Relaxed point defects in GaInS3 (P-1)

Each is one defect in a periodic cell, named by the atoms that it adds and removes. Nearby atoms may have rearranged, and its site needn't be the most stable one. Unless it was free, the lattice is the bulk crystal's, which may come from another functional.

One interstitial H atom (Ga10HIn10S30, charge +1), loosely relaxed in r2SCAN:
51
Lattice="0.0848 -7.8649 6.0709 10.1734 -5.9526 0.0701 3.3298 9.7409 5.9951" pbc="T T T"
Ga 9.486 -4.966 0.923
S 3.646 -2.872 1.205
S 0.697 -0.775 1.362
In 6.112 -2.99 1.509
S 7.37 -5.184 1.703
S 3.978 0.73 1.891
S 9.605 -8.676 4.248
In 7.462 -4.971 4.191
S 6.171 -2.849 4.185
S 2.689 3.07 4.161
In 0.678 -4.879 4.489
In 10.797 0.896 4.549
In 3.996 0.969 4.561
S 6.079 4.584 4.637
S 9.441 -1.261 4.705
S 2.718 -1.243 4.673
S 6.165 -7.037 4.782
S 3.09 6.687 4.785
S 3.137 -5.078 4.857
S 6.48 0.798 4.86
S 9.784 -5.089 5.005
Ga 7.559 -8.867 5.143
Ga 4.104 -3.039 5.093
Ga 10.818 -3.044 5.138
Ga 7.476 2.817 5.165
Ga 9.48 -1.059 7.043
Ga 2.723 -1.05 7.008
Ga 6.054 4.807 7.002
Ga 6.102 -6.962 7.107
S 10.467 -10.779 7.312
S 3.665 1.003 7.265
S 10.436 0.982 7.283
S 7.085 -4.862 7.434
S 4.107 -2.846 7.434
S 7.551 -8.687 7.49
S 10.917 -2.816 7.475
S 7.449 3.038 7.475
In 2.758 -5.016 7.578
In 6.132 0.835 7.595
In 12.91 0.814 7.586
In 9.665 -4.983 7.738
S 3.986 4.62 7.841
S 7.42 -1.303 7.909
S 10.833 -7.178 7.971
H 6.604 -4.43 8.603
S 6.183 1.085 10.228
S 9.612 -4.807 10.338
In 7.432 -1.053 10.549
S 12.901 -3.3 10.677
S 9.909 -1.156 10.874
Ga 4.118 0.875 11.087

One interstitial H atom (Ga10HIn10S30, charge -1), loosely relaxed in r2SCAN:
51
Lattice="0.0848 -7.8649 6.0709 10.1734 -5.9526 0.0701 3.3298 9.7409 5.9951" pbc="T T T"
Ga 9.462 -4.94 0.995
S 3.636 -2.87 1.204
S 0.694 -0.726 1.435
In 6.102 -3.053 1.547
S 7.41 -5.167 1.876
S 4.014 0.645 1.851
S 2.684 3.08 4.067
S 6.114 -2.834 4.169
S 9.542 -8.697 4.275
In 0.654 -4.907 4.473
In 10.735 0.907 4.515
In 4.04 0.979 4.499
In 7.426 -4.925 4.552
S 5.995 4.619 4.632
S 6.098 -7.11 4.713
S 3.105 -5.101 4.729
S 9.422 -1.294 4.672
S 9.889 -5.117 4.847
S 6.549 0.82 4.751
S 2.79 -1.177 4.962
Ga 7.444 2.87 5.048
S 3.003 6.694 5.046
Ga 7.471 -8.908 5.122
Ga 4.064 -3.058 5.112
Ga 10.842 -3.065 5.083
Ga 9.414 -1.098 7.003
S 3.777 1.366 7.045
Ga 6.003 4.822 6.977
Ga 6.152 -6.94 7.062
S 10.513 -10.771 7.263
S 7.16 -4.919 7.297
S 10.315 0.957 7.285
S 4.261 -3.113 7.363
S 10.844 -2.858 7.425
Ga 3.049 -0.887 7.436
S 7.47 3.096 7.392
S 7.536 -8.745 7.453
In 2.81 -5.096 7.507
In 6.14 0.936 7.526
In 9.627 -5.102 7.605
In 12.809 0.868 7.672
S 7.339 -1.249 7.873
S 3.946 4.667 7.861
S 10.953 -7.156 7.993
H 3.652 -0.831 8.848
S 6.106 1.074 10.217
S 9.594 -4.781 10.27
In 7.364 -1.054 10.532
S 12.858 -3.321 10.728
S 9.844 -1.207 10.856
Ga 4.085 0.87 11.171

One interstitial H atom (Ga10HIn10S30, atomic moments summing to 0.6 μB), loosely relaxed in r2SCAN:
51
Lattice="0.0848 -7.8649 6.0709 10.1734 -5.9526 0.0701 3.3298 9.7409 5.9951" pbc="T T T"
Ga 9.479 -4.951 0.968
S 3.655 -2.849 1.234
S 0.687 -0.78 1.372
In 6.119 -3.019 1.595
S 7.399 -5.188 1.787
S 3.942 0.739 1.875
S 6.152 -2.757 4.191
S 2.814 3.151 4.165
S 9.544 -8.699 4.258
In 7.482 -5.014 4.36
In 0.68 -4.861 4.511
In 10.754 0.931 4.528
In 3.999 0.974 4.535
S 6.02 -7.25 4.695
S 9.495 -1.269 4.713
S 2.679 -1.213 4.664
S 6.056 4.635 4.661
S 3.143 -5.033 4.848
S 3.045 6.703 4.791
S 6.483 0.819 4.851
S 10.026 -5.028 4.995
Ga 7.481 -8.955 5.128
Ga 4.109 -2.98 5.062
Ga 7.451 2.855 5.145
Ga 10.966 -2.989 5.194
Ga 6.033 -7.028 6.975
Ga 2.7 -1.029 6.994
Ga 9.497 -1.037 7.044
Ga 6.049 4.842 7.006
S 3.661 1.019 7.248
S 10.494 -10.769 7.328
S 7.042 -4.937 7.327
S 10.411 1.024 7.279
S 4.118 -2.798 7.413
S 7.515 -8.711 7.47
S 10.946 -2.752 7.531
S 7.435 3.055 7.463
In 2.792 -4.972 7.579
In 9.65 -4.967 7.602
In 6.129 0.842 7.581
In 12.876 0.827 7.602
S 7.434 -1.28 7.912
S 3.986 4.647 7.859
S 10.826 -7.165 7.967
H 6.746 -4.844 8.645
S 6.144 1.074 10.223
S 9.563 -4.795 10.269
In 7.448 -1.037 10.567
S 12.895 -3.28 10.708
S 9.899 -1.275 10.903
Ga 4.089 0.878 11.098
